Relaxed point defects in AgLi3In4S8 (P-4)

Each is one defect in a periodic cell, named by the atoms that it adds and removes. Nearby atoms may have rearranged, and its site needn't be the most stable one. Unless it was free, the lattice is the bulk crystal's, which may come from another functional.

One S vacancy (Ag4In16Li12S31, charge +2), loosely relaxed in r2SCAN:
63
Lattice="-11.5143 0 0 0 -11.5143 0 -5.7572 -5.7572 11.2533" pbc="T T T"
In -8.603 -2.885 0.005
Ag -5.65 -0.071 0.036
S -1.475 -7.152 1.372
S -4.373 -4.361 1.378
S -7.209 -1.455 1.447
S -4.247 -10.066 1.487
S -10.008 -4.28 1.48
S -1.55 -1.497 1.509
S -7.316 -7.269 1.62
Li -2.93 -5.695 2.774
In -11.526 -2.899 2.849
In -5.756 -2.92 2.832
Li -2.944 -11.564 2.856
In -5.686 -8.671 2.904
Li -8.722 -5.729 2.898
Li -8.447 -11.721 3.014
In -12.021 -8.297 3.237
S -4.329 -12.977 4.237
S -10.088 -12.938 4.224
S -7.226 -10.074 4.229
S -4.243 -7.173 4.228
S -12.97 -4.355 4.226
S -7.214 -4.346 4.223
S -13.078 -10.144 4.306
S -10.125 -7.232 4.266
In -5.797 -11.555 5.624
In -5.734 -5.748 5.621
Li -14.379 -2.876 5.607
Li -8.591 -2.861 5.592
In -11.486 -11.522 5.679
Li -8.627 -8.661 5.665
Li -2.951 -8.613 5.715
In -11.503 -5.689 5.703
S -12.964 -12.96 7.035
S -10.078 -10.051 7.041
S -4.419 -10.015 6.99
S -12.934 -7.2 7.031
S -7.163 -7.216 7.003
S -9.992 -4.273 6.991
S -4.307 -4.271 7.01
S -7.198 -12.992 7.053
Li -11.417 -14.4 8.311
In -14.429 -11.405 8.298
Li -5.716 -14.395 8.4
In -8.633 -11.513 8.42
Li -11.506 -8.632 8.42
Li -5.771 -8.608 8.443
In -8.587 -5.755 8.392
In -14.386 -5.713 8.375
S -12.795 -15.849 9.742
S -10.025 -7.242 9.749
S -7.174 -15.763 9.801
S -15.748 -12.957 9.763
S -10.083 -13.008 9.79
S -12.97 -10.048 9.773
S -7.207 -10.039 9.801
S -15.751 -7.218 9.79
In -13.787 -13.934 10.779
Ag -6.089 -6.14 10.954
In -8.666 -14.417 11.237
Ag -11.686 -11.669 11.229
Ag -17.177 -11.44 11.198
In -8.683 -8.681 11.245

One S vacancy (Ag4In16Li12S31, charge -2), loosely relaxed in r2SCAN:
63
Lattice="-11.5143 0 0 0 -11.5143 0 -5.7572 -5.7572 11.2533" pbc="T T T"
Ag -0.038 -5.903 0.03
Ag -5.847 -5.81 0.045
In -2.818 -2.823 0.028
In -2.831 -8.591 0.052
Ag -10.97 -10.813 0.434
S -7.357 -7.349 1.349
S -4.285 -10.068 1.449
S -4.274 -4.268 1.447
S -1.349 -1.346 1.378
S -10.045 -4.295 1.451
S -7.286 -1.411 1.47
S -1.465 -7.288 1.58
Li -8.798 -11.395 2.745
In -11.422 -9.173 2.703
In -5.813 -8.606 2.749
Li -2.875 -11.542 2.85
Li -8.683 -5.901 2.792
Li -2.839 -5.763 2.841
In -5.8 -2.872 2.817
In -11.509 -2.839 2.823
S -4.345 -12.968 4.238
S -10.081 -12.888 4.235
S -7.247 -10.069 4.183
S -10.118 -7.309 4.161
S -4.36 -7.18 4.189
S -7.254 -4.352 4.173
S -12.935 -4.285 4.245
S -13.201 -10.144 4.393
In -11.61 -11.482 5.634
In -5.781 -11.469 5.605
Li -8.671 -8.604 5.601
Li -2.963 -8.604 5.642
In -11.448 -5.829 5.551
In -5.79 -5.754 5.603
Li -8.623 -2.853 5.578
Li -14.384 -14.389 5.659
S -7.199 -12.951 7.007
S -10.087 -10.064 7.021
S -12.951 -7.237 6.966
S -7.188 -7.21 7.04
S -9.988 -4.338 6.959
S -4.343 -4.324 7
S -12.947 -12.976 7.069
S -4.385 -10.026 7.052
Li -11.378 -14.368 8.309
Li -5.737 -14.361 8.442
In -14.433 -11.518 8.434
In -8.624 -11.483 8.421
Li -11.504 -8.609 8.396
In -14.334 -5.76 8.384
Li -5.739 -8.572 8.489
In -8.572 -5.712 8.464
S -12.791 -15.792 9.538
S -15.777 -13.008 9.784
S -10.026 -12.978 9.803
S -12.985 -9.985 9.784
S -7.185 -10.033 9.827
S -10.021 -7.226 9.797
S -7.128 -15.804 9.898
S -15.837 -7.081 9.888
Ag -11.59 -17.229 11.201
In -14.578 -14.889 11.22
In -14.435 -8.604 11.236

One S vacancy (Ag4In16Li12S31, charge +1, atomic moments summing to 0.6 μB), relaxed in r2SCAN:
63
Lattice="-11.5143 0 0 0 -11.5143 0 -5.7572 -5.7572 11.2533" pbc="T T T"
Ag -5.667 -0.042 0.033
Ag -5.935 -5.847 0.079
S -1.488 -7.13 1.388
S -4.341 -4.333 1.418
S -4.257 -10.046 1.501
S -10.011 -4.28 1.483
S -7.217 -1.459 1.453
S -1.549 -1.484 1.51
S -7.392 -7.296 1.729
Li -2.954 -11.554 2.845
Li -2.929 -5.7 2.804
In -11.523 -2.893 2.844
In -5.763 -2.903 2.846
In -5.731 -8.636 2.904
Li -8.707 -5.708 2.92
Li -8.449 -11.683 2.993
In -12.023 -8.273 3.247
S -4.313 -12.981 4.241
S -10.08 -12.919 4.204
S -4.235 -7.193 4.246
S -12.963 -4.343 4.231
S -7.211 -4.325 4.248
S -13.058 -10.165 4.27
S -7.209 -10.102 4.257
S -10.125 -7.207 4.276
Li -8.607 -14.363 5.589
In -5.776 -11.563 5.639
Li -8.626 -8.664 5.639
In -5.727 -5.757 5.612
Li -14.386 -2.891 5.625
In -11.484 -11.531 5.688
Li -2.946 -8.673 5.685
In -11.506 -5.682 5.72
S -12.968 -12.957 7.015
S -7.201 -13.007 7.032
S -10.059 -10.058 7.034
S -4.393 -10.037 7.001
S -12.936 -7.252 6.963
S -7.18 -7.211 6.991
S -9.994 -4.259 7.003
S -4.306 -4.312 7.011
Li -11.457 -14.424 8.354
Li -5.72 -14.412 8.39
In -14.461 -11.471 8.37
In -8.612 -11.528 8.425
Li -11.503 -8.628 8.394
Li -5.784 -8.628 8.406
In -14.376 -5.779 8.37
In -8.592 -5.754 8.401
S -12.834 -15.95 9.7
S -7.188 -15.759 9.804
S -15.822 -13.007 9.757
S -10.074 -12.974 9.807
S -12.972 -10.018 9.756
S -7.203 -10.026 9.798
S -15.793 -7.261 9.774
S -10.031 -7.244 9.752
In -13.538 -13.722 10.585
Ag -6.082 -6.127 10.945
In -8.68 -14.401 11.242
Ag -17.162 -11.457 11.18
In -8.677 -8.672 11.238
In -14.364 -8.646 11.246

One S vacancy (Ag4In16Li12S31, charge -1, atomic moments summing to 0.7 μB), relaxed in r2SCAN:
63
Lattice="-11.5143 0 0 0 -11.5143 0 -5.7572 -5.7572 11.2533" pbc="T T T"
In -8.864 -8.996 0.034
In -2.868 -8.608 0.004
Ag -5.831 -5.788 0.041
Ag -0.016 -5.848 0.015
In -8.686 -2.837 0.002
In -2.809 -2.807 0.027
Ag -10.972 -10.843 0.452
S -7.354 -7.344 1.365
S -4.264 -4.262 1.44
S -1.335 -1.333 1.39
S -4.275 -10.069 1.45
S -1.495 -7.255 1.513
S -10.044 -4.295 1.464
S -7.246 -1.427 1.459
In -11.455 -9.018 2.582
Li -8.659 -11.523 2.834
Li -2.865 -11.542 2.845
In -5.8 -8.625 2.762
Li -8.671 -5.871 2.799
Li -2.867 -5.754 2.837
In -5.775 -2.876 2.834
In -11.516 -2.849 2.834
S -10.124 -7.348 4.108
S -4.324 -12.957 4.244
S -10.073 -12.909 4.243
S -7.231 -10.073 4.204
S -4.348 -7.192 4.184
S -7.241 -4.35 4.184
S -12.941 -4.313 4.233
S -13.065 -10.105 4.28
In -11.479 -5.874 5.531
Li -14.383 -14.401 5.645
In -11.571 -11.477 5.633
In -5.771 -11.485 5.628
Li -8.664 -8.621 5.6
Li -2.927 -8.632 5.603
In -5.776 -5.764 5.601
Li -8.638 -2.881 5.604
S -12.952 -12.963 7.04
S -7.212 -12.951 7.015
S -10.088 -10.048 7.028
S -12.967 -7.248 6.988
S -7.182 -7.221 7.025
S -10.047 -4.384 6.958
S -4.34 -4.321 6.998
S -4.347 -10.038 7.05
Li -11.447 -14.392 8.333
Li -5.77 -14.389 8.415
In -14.424 -11.537 8.443
In -8.631 -11.477 8.428
Li -11.515 -8.624 8.421
In -14.352 -5.751 8.387
In -8.583 -5.736 8.44
Li -5.726 -8.55 8.495
S -12.906 -15.763 9.662
S -15.819 -13.032 9.781
S -10.059 -12.979 9.783
S -13.014 -9.994 9.803
S -7.184 -10.016 9.817
S -10.026 -7.229 9.796
S -7.148 -15.819 9.881
S -15.85 -7.009 9.958
Ag -11.553 -17.229 11.188

One In vacancy (Ag4In15Li12S32, charge -3), loosely relaxed in r2SCAN:
63
Lattice="-11.5143 0 0 0 -11.5143 0 -5.7572 -5.7572 11.2533" pbc="T T T"
In -2.877 -8.634 0.025
Ag -11.378 -11.417 0.089
Ag -5.88 -5.83 0.093
S -9.916 -9.984 1.434
S -7.344 -7.273 1.422
S -10.051 -4.299 1.447
S -7.223 -1.452 1.441
S -1.479 -1.44 1.447
S -4.273 -10.055 1.488
S -1.484 -7.208 1.484
S -4.27 -4.304 1.46
In -11.423 -8.731 2.736
In -5.855 -8.534 2.733
Li -8.696 -11.458 2.793
Li -8.58 -5.825 2.791
In -11.504 -2.867 2.826
In -5.771 -2.88 2.828
Li -2.872 -11.499 2.862
Li -2.884 -5.78 2.867
S -10.061 -12.951 4.249
S -4.302 -12.964 4.238
S -12.973 -10.051 4.237
S -7.189 -10.084 4.223
S -10.081 -7.186 4.229
S -4.305 -7.221 4.243
S -12.967 -4.304 4.233
S -7.209 -4.32 4.243
Li -8.628 -14.392 5.632
In -11.547 -11.501 5.623
In -5.746 -11.481 5.621
Li -14.392 -8.637 5.635
Li -8.632 -8.639 5.579
In -11.526 -5.785 5.62
In -5.731 -5.769 5.624
Li -14.388 -14.393 5.679
S -7.181 -12.969 7.012
S -12.934 -12.948 7.027
S -10.061 -10.063 7.013
S -4.292 -10.07 7.019
S -12.967 -7.211 7.017
S -7.207 -7.215 7.019
S -10.08 -4.306 7.006
S -4.33 -4.328 7.02
In -8.623 -11.528 8.418
Li -5.734 -8.65 8.394
Li -11.523 -8.629 8.393
In -8.643 -5.748 8.42
Li -11.572 -14.463 8.469
Li -5.671 -14.343 8.476
In -14.481 -11.618 8.521
In -14.298 -5.666 8.509
S -7.217 -15.805 9.803
S -13.08 -15.654 9.821
S -15.7 -13.135 9.845
S -10.053 -12.98 9.801
S -12.967 -10.023 9.762
S -7.201 -10.037 9.804
S -15.814 -7.244 9.764
S -10.074 -7.227 9.807
Ag -11.616 -17.111 11.134
Ag -17.18 -11.661 11.118
In -14.393 -8.638 11.227
In -8.635 -8.632 11.249

One In vacancy (Ag4In15Li12S32, charge -2, atomic moments summing to 0.7 μB), loosely relaxed in r2SCAN:
63
Lattice="-11.5143 0 0 0 -11.5143 0 -5.7572 -5.7572 11.2533" pbc="T T T"
In -2.878 -8.635 0.019
Ag -11.374 -11.403 0.095
Ag -5.885 -5.848 0.095
S -9.893 -9.963 1.445
S -7.365 -7.298 1.434
S -10.05 -4.302 1.438
S -4.29 -4.323 1.45
S -7.22 -1.45 1.434
S -1.461 -1.424 1.438
S -4.284 -10.056 1.474
S -1.472 -7.212 1.474
Li -8.656 -11.466 2.807
In -11.428 -8.691 2.77
In -5.843 -8.576 2.768
Li -8.616 -5.815 2.803
In -11.496 -2.871 2.828
In -5.777 -2.878 2.832
Li -2.877 -11.495 2.855
Li -2.876 -5.781 2.859
S -4.303 -12.963 4.228
S -10.054 -12.942 4.235
S -12.959 -10.054 4.221
S -7.196 -10.086 4.239
S -10.074 -7.183 4.246
S -4.312 -7.216 4.226
S -12.964 -4.306 4.225
S -7.22 -4.328 4.228
Li -8.629 -14.392 5.63
In -11.537 -11.505 5.624
In -5.742 -11.496 5.63
Li -8.632 -8.638 5.6
Li -2.878 -8.639 5.627
In -11.529 -5.773 5.633
In -5.741 -5.765 5.62
Li -14.389 -14.395 5.662
S -12.936 -12.955 7.014
S -7.178 -12.973 7.022
S -10.065 -10.062 7.018
S -4.293 -10.072 7.022
S -12.973 -7.208 7.021
S -7.202 -7.212 7.023
S -10.084 -4.299 7.016
S -4.333 -4.32 7.007
In -8.627 -11.528 8.414
Li -11.53 -8.635 8.399
Li -5.731 -8.645 8.399
In -8.641 -5.745 8.416
Li -11.584 -14.449 8.465
Li -5.666 -14.346 8.473
In -14.471 -11.619 8.496
In -14.313 -5.66 8.486
S -7.21 -15.799 9.806
S -13.093 -15.651 9.825
S -15.684 -13.138 9.849
S -10.059 -12.985 9.804
S -12.973 -10.042 9.776
S -7.199 -10.043 9.803
S -15.813 -7.224 9.775
S -10.073 -7.226 9.805
Ag -11.616 -17.12 11.121
Ag -17.179 -11.66 11.117
In -14.394 -8.634 11.227
In -8.634 -8.634 11.246

One interstitial S atom (Ag4In16Li12S33, charge -2), loosely relaxed in r2SCAN:
65
Lattice="-11.5143 0 0 0 -11.5143 0 -5.7572 -5.7572 11.2533" pbc="T T T"
In -8.529 -8.685 0.063
In -8.6 -3.011 0.092
In -2.925 -2.868 0.056
S -7.234 -10.447 1.116
S -3.977 -10.023 1.431
S -1.538 -6.991 1.446
S -10.346 -9.897 1.486
S -7.306 -6.959 1.482
S -10.147 -4.376 1.477
S -4.208 -4.385 1.513
S -1.492 -1.455 1.479
S -7.264 -1.806 1.669
In -5.97 -8.843 2.57
Li -8.623 -11.384 2.773
Li -2.889 -11.56 2.893
In -11.731 -8.523 2.855
Li -8.731 -5.743 2.916
In -11.535 -2.885 2.863
Li -2.955 -5.824 2.974
In -5.748 -3.112 2.963
S -4.432 -7.378 4.126
S -10.074 -12.911 4.206
S -4.329 -13.032 4.289
S -13.088 -10.038 4.27
S -10.144 -7.214 4.274
S -12.997 -4.317 4.282
S -7.257 -4.461 4.37
S -7.262 -10.031 4.461
In -11.525 -11.424 5.548
Li -8.606 -14.358 5.589
In -5.772 -11.525 5.639
Li -3.006 -8.656 5.627
In -5.803 -6.004 5.606
Li -8.703 -8.612 5.71
In -11.547 -5.762 5.67
Li -14.418 -2.93 5.715
S -12.917 -12.907 6.92
S -4.396 -4.472 6.934
S -9.993 -4.33 6.947
S -10.124 -10.042 7.049
S -12.985 -7.286 6.982
S -7.189 -12.997 7.052
S -4.33 -10.103 7.083
S -7.206 -7.331 7.141
Li -11.35 -14.279 8.166
Li -5.678 -14.449 8.33
In -14.36 -11.569 8.41
In -8.624 -11.486 8.382
Li -11.545 -8.618 8.418
In -14.385 -5.794 8.384
In -8.593 -5.746 8.423
Li -5.695 -8.658 8.507
S -13.05 -15.483 9.177
S -7.141 -15.761 9.73
S -10.015 -13.005 9.741
S -15.77 -13.07 9.763
S -12.954 -10.052 9.762
S -7.254 -9.992 9.802
S -10.064 -7.226 9.783
S -15.726 -7.272 9.87
Ag -11.356 -16.845 10.648
Ag -5.72 -11.559 11.086
In -8.509 -14.322 11.231
Ag -11.459 -11.528 11.211
Ag -5.749 -5.777 11.234

One interstitial S atom (Ag4In16Li12S33, charge -1, atomic moments summing to 0.7 μB), relaxed in r2SCAN:
65
Lattice="-11.5143 0 0 0 -11.5143 0 -5.7572 -5.7572 11.2533" pbc="T T T"
In -2.896 -2.873 0.012
In -8.528 -8.611 0.069
S -7.234 -10.301 1.331
S -1.523 -7.065 1.44
S -7.176 -1.76 1.413
S -4.049 -10.017 1.485
S -10.283 -9.931 1.452
S -7.289 -6.9 1.481
S -10.122 -4.36 1.455
S -4.187 -4.377 1.471
S -1.491 -1.45 1.458
In -5.933 -8.669 2.725
Li -8.63 -11.464 2.829
In -11.536 -2.886 2.834
Li -2.879 -11.574 2.886
In -11.673 -8.559 2.855
Li -2.913 -5.803 2.923
Li -8.735 -5.715 2.916
In -5.744 -3.06 2.862
S -4.359 -13.001 4.226
S -10.062 -12.941 4.197
S -4.384 -7.279 4.187
S -12.992 -4.321 4.241
S -13.049 -10.073 4.256
S -10.119 -7.214 4.26
S -7.251 -4.37 4.304
S -7.271 -9.989 4.507
Li -8.619 -14.36 5.611
In -11.527 -11.49 5.57
In -5.785 -11.533 5.635
Li -2.967 -8.669 5.617
In -5.805 -5.87 5.614
In -11.545 -5.761 5.634
Li -2.928 -2.914 5.622
Li -8.735 -8.6 5.746
S -12.942 -12.997 6.92
S -4.32 -10.112 7.04
S -12.977 -7.273 6.965
S -4.365 -4.385 6.964
S -10.033 -4.317 6.952
S -7.187 -13.008 7.053
S -10.145 -10.078 7.056
S -7.218 -7.253 7.094
Li -11.427 -14.351 8.238
Li -5.704 -14.436 8.372
In -14.369 -11.592 8.359
In -8.641 -11.521 8.384
Li -5.728 -8.664 8.419
Li -11.551 -8.618 8.404
In -14.398 -5.8 8.358
In -8.618 -5.719 8.412
S -12.951 -15.694 9.438
S -10.036 -13.038 9.745
S -12.955 -10.087 9.701
S -7.159 -15.777 9.753
S -15.761 -13.068 9.758
S -7.247 -10.006 9.761
S -15.774 -7.289 9.797
S -10.08 -7.196 9.795
Ag -11.432 -17.091 11.109
Ag -5.738 -11.556 11.098
In -8.544 -14.353 11.23
Ag -11.443 -11.502 11.174
In -14.397 -8.804 11.231
Ag -17.247 -5.796 11.215

One interstitial Ag atom (Ag5In16Li12S32, charge +1), loosely relaxed in r2SCAN:
65
Lattice="-11.5143 0 0 0 -11.5143 0 -5.7572 -5.7572 11.2533" pbc="T T T"
Ag -5.758 -11.509 0.026
In -2.892 -8.627 0.009
In -8.624 -2.886 0.008
S -9.985 -9.907 1.448
S -1.526 -1.601 1.435
S -4.26 -10.062 1.48
S -7.231 -7.202 1.46
S -1.523 -7.143 1.455
S -9.989 -4.368 1.459
S -4.283 -4.31 1.464
S -7.25 -1.45 1.474
Ag -11.503 -11.522 2.709
Li -2.936 -11.553 2.842
In -5.766 -8.642 2.841
In -11.485 -8.431 2.84
In -11.551 -3.082 2.833
In -5.754 -2.874 2.841
Li -8.575 -11.496 2.857
Li -8.589 -5.765 2.87
Li -2.929 -5.762 2.868
S -10.103 -13.017 4.25
S -4.299 -12.959 4.245
S -7.22 -10.072 4.242
S -12.926 -10.023 4.24
S -4.319 -7.197 4.23
S -7.198 -4.325 4.227
S -10.021 -7.132 4.297
S -13.017 -4.381 4.287
Li -2.899 -14.396 5.643
In -5.759 -11.515 5.62
Li -8.61 -8.634 5.644
Li -2.93 -8.592 5.646
In -5.757 -5.76 5.631
In -11.52 -5.753 5.703
Li -8.576 -2.938 5.651
In -11.515 -11.516 5.756
S -7.179 -12.992 7.002
S -10.045 -10.056 7.044
S -4.333 -10.043 7.001
S -12.958 -7.24 7.04
S -7.192 -7.203 7.033
S -10.074 -4.276 7.041
S -4.321 -4.312 7.027
S -12.979 -12.978 7.05
Li -11.505 -14.393 8.416
Li -5.755 -14.414 8.392
In -8.608 -11.558 8.405
In -14.421 -11.478 8.406
Li -11.52 -8.645 8.41
Li -5.756 -8.626 8.394
In -14.402 -5.77 8.41
In -8.632 -5.749 8.413
S -12.942 -15.809 9.766
S -7.223 -15.766 9.795
S -15.833 -12.992 9.752
S -10.063 -12.999 9.787
S -12.97 -10.029 9.784
S -7.202 -10.04 9.752
S -15.814 -7.259 9.799
S -10.094 -7.221 9.768
In -8.721 -8.71 11.15
In -14.312 -14.32 11.15
Ag -11.517 -11.511 11.23
Ag -5.756 -11.511 11.216
Ag -5.753 -5.744 11.173

One interstitial In atom (Ag4In17Li12S32, charge +3), loosely relaxed in r2SCAN:
65
Lattice="-11.5143 0 0 0 -11.5143 0 -5.7572 -5.7572 11.2533" pbc="T T T"
Ag -5.764 -11.493 0.081
In -2.903 -8.606 0.056
Ag -5.722 -5.756 0.073
In -8.563 -2.932 0.052
S -4.276 -10.038 1.504
S -7.255 -7.218 1.468
S -1.504 -7.083 1.455
S -9.978 -4.43 1.452
S -4.224 -4.258 1.479
S -7.232 -1.456 1.503
S -1.566 -1.645 1.556
S -9.84 -9.769 1.708
In -11.447 -11.445 2.279
Li -3.099 -11.552 2.889
In -5.767 -8.612 2.876
In -11.429 -8.167 2.914
Li -8.556 -5.761 2.898
Li -2.93 -5.749 2.88
In -11.562 -3.27 2.852
In -5.725 -2.863 2.873
Li -8.347 -11.465 2.957
S -10.236 -12.876 3.997
S -12.774 -10.116 4
S -4.306 -7.162 4.23
S -7.179 -4.32 4.222
S -4.291 -12.978 4.312
S -7.157 -10.019 4.354
S -9.977 -7.018 4.433
S -13.049 -4.399 4.359
Li -2.942 -8.561 5.615
In -5.749 -5.745 5.647
Li -8.523 -2.927 5.622
Li -14.422 -14.387 5.71
In -5.716 -11.509 5.688
Li -8.587 -8.609 5.716
In -11.522 -11.508 5.773
In -11.535 -5.696 5.831
S -7.183 -12.999 7.008
S -10.055 -10.06 7.04
S -4.248 -10.032 7.002
S -12.952 -12.974 7.058
S -12.973 -7.258 7.051
S -7.179 -7.163 7.082
S -4.328 -4.31 7.064
S -10.068 -4.156 7.053
Li -5.753 -14.407 8.405
In -8.614 -11.576 8.402
In -14.374 -11.458 8.439
Li -11.528 -8.633 8.415
Li -5.716 -8.646 8.352
In -14.422 -5.778 8.417
In -8.64 -5.672 8.383
Li -11.502 -14.36 8.477
S -15.82 -12.988 9.746
S -7.205 -10.009 9.72
S -10.124 -7.141 9.74
S -12.936 -15.843 9.773
S -10.051 -12.976 9.835
S -12.906 -10.047 9.831
S -15.766 -7.331 9.82
S -7.203 -15.758 9.858
Ag -6.154 -6.221 10.835
In -8.822 -8.735 11.022
In -14.268 -14.302 11.088
Ag -5.768 -11.492 11.149

One interstitial In atom (Ag4In17Li12S32, charge +1), loosely relaxed in r2SCAN:
65
Lattice="-11.5143 0 0 0 -11.5143 0 -5.7572 -5.7572 11.2533" pbc="T T T"
Ag -11.52 -11.5 0.032
In -8.658 -8.53 0.015
In -8.746 -2.992 0.007
In -2.876 -2.858 0.045
In -7.049 -10.859 1.283
S -4.142 -9.947 1.45
S -10.075 -10.006 1.503
S -7.25 -7.078 1.471
S -1.487 -7.121 1.475
S -10.136 -4.371 1.502
S -4.279 -4.302 1.48
S -1.481 -1.438 1.493
S -7.552 -1.767 1.806
In -5.73 -8.497 2.835
Li -2.87 -11.52 2.853
In -11.581 -8.576 2.871
Li -8.677 -5.728 2.898
Li -2.89 -5.732 2.87
In -11.576 -2.912 2.887
In -5.727 -2.985 2.965
Li -8.963 -11.536 3.182
S -4.314 -12.931 4.234
S -13.028 -10.048 4.228
S -7.18 -10.034 4.249
S -10.077 -7.188 4.254
S -4.256 -7.175 4.264
S -7.22 -4.393 4.326
S -13.023 -4.341 4.286
S -10.208 -13.041 4.413
Li -8.669 -8.627 5.634
In -11.527 -5.758 5.648
Li -8.621 -14.417 5.676
Li -2.911 -14.392 5.651
In -11.628 -11.467 5.669
In -5.749 -11.5 5.658
Li -14.4 -8.643 5.655
In -5.752 -5.812 5.679
S -13.033 -12.94 7.032
S -7.199 -12.948 7.025
S -10.124 -10.03 7.002
S -4.339 -10.028 7.045
S -7.168 -7.299 7.032
S -12.943 -7.244 7.032
S -10.062 -4.332 7.045
S -4.34 -4.319 7.024
Li -11.469 -14.283 8.269
Li -5.748 -14.389 8.376
In -14.434 -11.494 8.433
In -8.657 -11.467 8.371
Li -11.532 -8.641 8.422
In -14.401 -5.787 8.365
In -8.561 -5.786 8.366
Li -5.735 -8.629 8.459
S -13.033 -15.611 9.569
S -7.163 -15.791 9.758
S -15.873 -12.976 9.793
S -10.042 -12.987 9.753
S -12.991 -10.02 9.805
S -7.261 -9.979 9.769
S -10.031 -7.253 9.76
S -15.802 -7.214 9.832
Ag -10.929 -16.617 10.52
In -8.507 -14.293 11.184
Ag -11.477 -11.496 11.2
Ag -5.823 -11.463 11.18

One interstitial In atom (Ag4In17Li12S32, charge +2, atomic moments summing to 0.7 μB), loosely relaxed in r2SCAN:
65
Lattice="-11.5143 0 0 0 -11.5143 0 -5.7572 -5.7572 11.2533" pbc="T T T"
Ag -0.113 -5.684 0.006
In -2.853 -2.855 0.036
Ag -11.498 -11.472 0.058
In -7.082 -10.819 1.353
S -9.947 -10.023 1.476
S -4.235 -9.949 1.488
S -1.471 -7.226 1.475
S -7.246 -7.073 1.452
S -10.109 -4.351 1.512
S -4.278 -4.293 1.457
S -1.473 -1.424 1.489
S -7.535 -1.677 1.767
Li -2.846 -5.728 2.818
Li -2.867 -11.52 2.853
In -11.524 -8.623 2.893
In -5.679 -8.372 2.863
Li -8.664 -5.714 2.907
In -5.699 -2.965 2.948
In -11.59 -2.917 2.886
Li -9.006 -11.591 3.219
S -7.14 -10.074 4.091
S -4.283 -12.938 4.227
S -12.99 -10.085 4.224
S -10.059 -7.185 4.246
S -4.206 -7.109 4.287
S -13.026 -4.355 4.274
S -7.204 -4.356 4.307
S -10.221 -13.087 4.44
In -5.734 -11.518 5.626
Li -14.357 -8.638 5.636
Li -8.659 -8.647 5.587
In -11.527 -5.76 5.643
Li -14.402 -14.397 5.652
In -11.626 -11.515 5.706
In -5.731 -5.752 5.689
Li -8.631 -2.923 5.7
S -7.206 -12.93 6.997
S -10.108 -10.041 6.982
S -4.352 -10 6.983
S -7.157 -7.288 6.977
S -12.943 -7.228 7.049
S -13.041 -12.968 7.087
S -10.084 -4.338 7.066
S -4.322 -4.281 7.061
In -8.56 -5.806 8.338
Li -5.787 -14.379 8.379
Li -11.502 -14.344 8.361
In -14.46 -11.452 8.396
In -8.658 -11.471 8.377
Li -11.529 -8.657 8.399
Li -5.759 -8.638 8.425
In -14.429 -5.806 8.381
S -10.018 -7.279 9.733
S -7.172 -15.821 9.762
S -13.074 -15.699 9.765
S -10.051 -12.992 9.762
S -15.941 -12.903 9.761
S -13.013 -10.004 9.791
S -7.251 -9.988 9.767
S -15.854 -7.221 9.818
Ag -10.955 -16.75 10.624
In -8.539 -14.337 11.166
In -14.486 -14.155 11.223
Ag -11.48 -11.466 11.172
In -14.531 -8.729 11.231

S in place of one Li atom (Ag4In16Li11S33, charge +1), loosely relaxed in r2SCAN:
64
Lattice="-11.5143 0 0 0 -11.5143 0 -5.7572 -5.7572 11.2533" pbc="T T T"
In -8.653 -8.633 0.004
Ag -0.033 -5.755 0.01
In -2.883 -2.741 0.013
In -2.841 -8.7 0.107
Ag -5.595 -5.817 0.19
S -9.924 -4.293 1.338
S -7.157 -1.418 1.396
S -1.423 -1.36 1.442
S -10.011 -10.064 1.476
S -4.306 -10.059 1.544
S -7.282 -7.175 1.464
S -1.46 -7.207 1.511
S -4.2 -4.231 1.502
In -11.43 -2.854 2.701
Li -8.582 -11.494 2.812
In -5.762 -2.868 2.847
Li -2.878 -11.513 2.866
In -11.467 -8.627 2.866
In -5.814 -8.598 2.867
Li -2.852 -5.751 2.883
Li -8.638 -5.735 2.856
S -12.878 -4.256 4.112
S -10 -12.95 4.168
S -4.342 -12.912 4.241
S -12.96 -10.067 4.237
S -4.334 -7.172 4.226
S -7.232 -4.293 4.22
S -7.292 -10.021 4.279
S -10.028 -7.177 4.264
In -11.634 -11.693 5.489
Li -2.91 -2.94 5.51
Li -8.627 -14.372 5.625
In -5.799 -11.463 5.606
Li -2.888 -8.622 5.603
In -5.777 -5.735 5.62
In -11.455 -5.637 5.58
Li -8.679 -8.546 5.736
S -13.09 -6.972 6.811
S -12.977 -13.128 6.964
S -7.269 -12.879 7.021
S -4.304 -10.073 7.008
S -10.021 -4.251 7.026
S -4.397 -4.2 6.982
S -7.168 -7.184 7.056
S -10.322 -10.279 7.206
S -12.025 -9.328 8.062
In -14.519 -11.727 8.262
In -14.401 -5.598 8.343
Li -11.472 -14.417 8.412
Li -5.842 -14.365 8.371
Li -5.723 -8.629 8.386
In -8.606 -5.718 8.451
In -8.544 -11.582 8.664
S -12.911 -10.356 9.737
S -15.713 -7.242 9.69
S -10.036 -7.221 9.737
S -7.173 -15.753 9.822
S -12.961 -15.739 9.796
S -15.896 -13.044 9.797
S -7.188 -9.95 9.836
S -10.043 -13.069 9.88
Ag -11.405 -17.212 11.167
In -14.299 -8.554 11.19
Ag -17.169 -5.768 11.159
